Relaxed structures from a DFT study of these cases:
- bulk tetragonal (P4mm) BaTiO3; at -2.2% biaxial strain in its (001) plane
- bulk cubic perovskite SrRuO3; stress-free
- a shorted capacitor of tetragonal (P4mm) BaTiO3 (001) between SrO-ended SrRuO3(001) electrodes; 17 cation planes thick, ending in TiO2, at -2.2% biaxial strain, cubic perovskite SrRuO3 strained to fit the film, abrupt single-domain model

They can include metastable forms, forms that only their symmetry keeps from distorting, and reference structures, such as a clean host or a free molecule. Many lattices were held, and may come from another functional. Learned potentials proposed many of the starting structures, and made any amorphous part.

The film's bulk crystal (BaTiO3), relaxed in r2SCAN+rVV10 with the lattice of its (001) plane held:
{"group": "P4mm", "cell": {"a": 3.878, "c": 4.203}, "sites": [["Ba", "1a", 0, 0, 0.0073], ["O", "1b", 0.5, 0.5, 0.9593], ["O", "2c", 0, 0.5, 0.4782], ["Ti", "1b", 0.5, 0.5, 0.527]]}

A periodic stack of film and electrode (8 Ba, 36 O, 3 Ru, 4 Sr and 9 Ti atoms), relaxed in r2SCAN+rVV10 with its third lattice vector free:
60
Lattice="3.878 0 0 0 3.878 0 0 0 49.1496" pbc="T T T"
Ba 0 0 0.093
O 1.939 0 2.081
O 0 1.939 2.081
Ti 1.939 1.939 2.235
O 1.939 1.939 4.089
Ba 0 0 4.227
O 1.939 0 6.228
O 0 1.939 6.228
Ti 1.939 1.939 6.385
O 1.939 1.939 8.238
Ba 0 0 8.376
O 1.939 0 10.381
O 0 1.939 10.381
Ti 1.939 1.939 10.539
O 1.939 1.939 12.392
Ba 0 0 12.527
O 1.939 0 14.53
O 0 1.939 14.53
Ti 1.939 1.939 14.688
O 1.939 1.939 16.54
Ba 0 0 16.676
O 1.939 0 18.679
O 0 1.939 18.679
Ti 1.939 1.939 18.837
O 1.939 1.939 20.69
Ba 0 0 20.828
O 1.939 0 22.834
O 0 1.939 22.834
Ti 1.939 1.939 22.993
O 1.939 1.939 24.846
Ba 0 0 24.983
O 1.939 0 26.988
O 0 1.939 26.988
Ti 1.939 1.939 27.146
O 1.939 1.939 29.001
Ba 0 0 29.14
O 1.939 0 31.144
O 0 1.939 31.144
Ti 1.939 1.939 31.268
O 1.939 1.939 33.092
Sr 0 0 33.225
O 1.939 0 35.071
O 0 1.939 35.071
Ru 1.939 1.939 35.138
O 1.939 1.939 37.119
Sr 0 0 37.172
O 1.939 0 39.123
O 0 1.939 39.123
Ru 1.939 1.939 39.156
O 1.939 1.939 41.133
Sr 0 0 41.189
O 1.939 0 43.136
O 0 1.939 43.136
Ru 1.939 1.939 43.206
O 1.939 1.939 45.145
Sr 0 0 45.273
O 1.939 0 47.077
O 0 1.939 47.077
Ti 1.939 1.939 47.224
O 1.939 1.939 49.096
